Relaxed structures from a DFT study of gaseous GaPhCl2; name: dichloro(phenyl)gallium

They can include metastable forms and fragments. An ion may have rearranged or come apart. Learned potentials proposed many of the starting structures.

The neutral form of GaPhCl2 (6 C, 2 Cl, 1 Ga and 5 H atoms, singlet), relaxed in ωB97X-D3(BJ):
14
pbc="F F F"
Ga -0.752 0.574 2.456
C -0.268 -1.166 0.19
C 0.133 -1.471 -1.112
C 0.6 -0.456 -1.951
C 0.667 0.862 -1.493
C 0.268 1.166 -0.191
C -0.203 0.155 0.662
H -0.635 -1.964 0.844
H 0.081 -2.502 -1.473
H 0.914 -0.695 -2.972
H 1.032 1.654 -2.153
H 0.324 2.2 0.165
Cl -0.655 2.552 3.24
Cl -1.505 -0.909 3.788

The cation of GaPhCl2 (6 C, 2 Cl, 1 Ga and 5 H atoms, charge +1, doublet), relaxed in ωB97X-D3(BJ):
14
pbc="F F F"
Ga -0.787 0.596 2.56
C -0.278 -1.136 0.225
C 0.141 -1.454 -1.131
C 0.614 -0.459 -1.989
C 0.674 0.84 -1.512
C 0.253 1.149 -0.156
C -0.225 0.163 0.72
H -0.641 -1.956 0.855
H 0.078 -2.493 -1.47
H 0.928 -0.702 -3.007
H 1.038 1.653 -2.147
H 0.318 2.192 0.176
Cl -0.641 2.607 3.139
Cl -1.47 -1 3.736

The anion of GaPhCl2 (6 C, 2 Cl, 1 Ga and 5 H atoms, charge -1, doublet), relaxed in ωB97X-D3(BJ):
14
pbc="F F F"
Ga -1.124 1.565 2.016
C -0.636 -0.927 0.434
C -0.171 -1.694 -0.64
C 0.566 -1.092 -1.665
C 0.838 0.278 -1.599
C 0.369 1.034 -0.519
C -0.379 0.451 0.517
H -1.201 -1.414 1.237
H -0.381 -2.769 -0.677
H 0.932 -1.688 -2.508
H 1.423 0.759 -2.391
H 0.603 2.104 -0.472
Cl 0.405 3.19 2.439
Cl -1.243 0.203 3.829

The neutral form of GaPhCl (6 C, 1 Cl, 1 Ga and 5 H atoms, doublet), relaxed in ωB97X-D3(BJ):
13
pbc="F F F"
Ga -0.032 -2.987 0.099
C 1.062 -0.272 0.003
C 1.018 1.123 -0.041
C -0.214 1.783 -0.057
C -1.403 1.051 -0.028
C -1.359 -0.344 0.018
C -0.128 -1.016 0.033
H 2.028 -0.785 0.012
H 1.948 1.698 -0.063
H -0.246 2.876 -0.093
H -2.366 1.569 -0.041
H -2.296 -0.91 0.042
Cl 1.989 -3.788 0.118

The cation of GaPhCl (6 C, 1 Cl, 1 Ga and 5 H atoms, charge +1, singlet), relaxed in ωB97X-D3(BJ):
13
pbc="F F F"
Ga 0.801 -2.68 0.142
C 1.242 0.132 0.032
C 0.832 1.461 -0.037
C -0.53 1.772 -0.093
C -1.497 0.762 -0.082
C -1.11 -0.574 -0.013
C 0.263 -0.88 0.044
H 2.31 -0.101 0.077
H 1.58 2.258 -0.047
H -0.843 2.818 -0.146
H -2.559 1.016 -0.127
H -1.874 -1.356 -0.003
Cl 1.386 -4.629 0.252

The anion of GaPhCl (6 C, 1 Cl, 1 Ga and 5 H atoms, charge -1, singlet), relaxed in ωB97X-D3(BJ):
13
pbc="F F F"
Ga -0.117 0.537 -3.112
C -0.971 -0.449 -0.239
C -0.786 -0.621 1.137
C 0.379 -0.148 1.755
C 1.35 0.493 0.982
C 1.145 0.654 -0.395
C -0.012 0.192 -1.046
H -1.887 -0.822 -0.713
H -1.553 -1.126 1.736
H 0.527 -0.28 2.833
H 2.268 0.866 1.453
H 1.922 1.16 -0.988
Cl -2.264 -0.458 -3.403
